Relaxed crystal structures

HfCu (P4/nmm), relaxed in r2SCAN:
{"group": "P4/nmm", "origin": 2, "cell": {"a": 3.253, "c": 6.277}, "sites": [["Hf", "2c", 0.25, 0.25, 0.158], ["Cu", "2c", 0.25, 0.25, 0.5977]]}
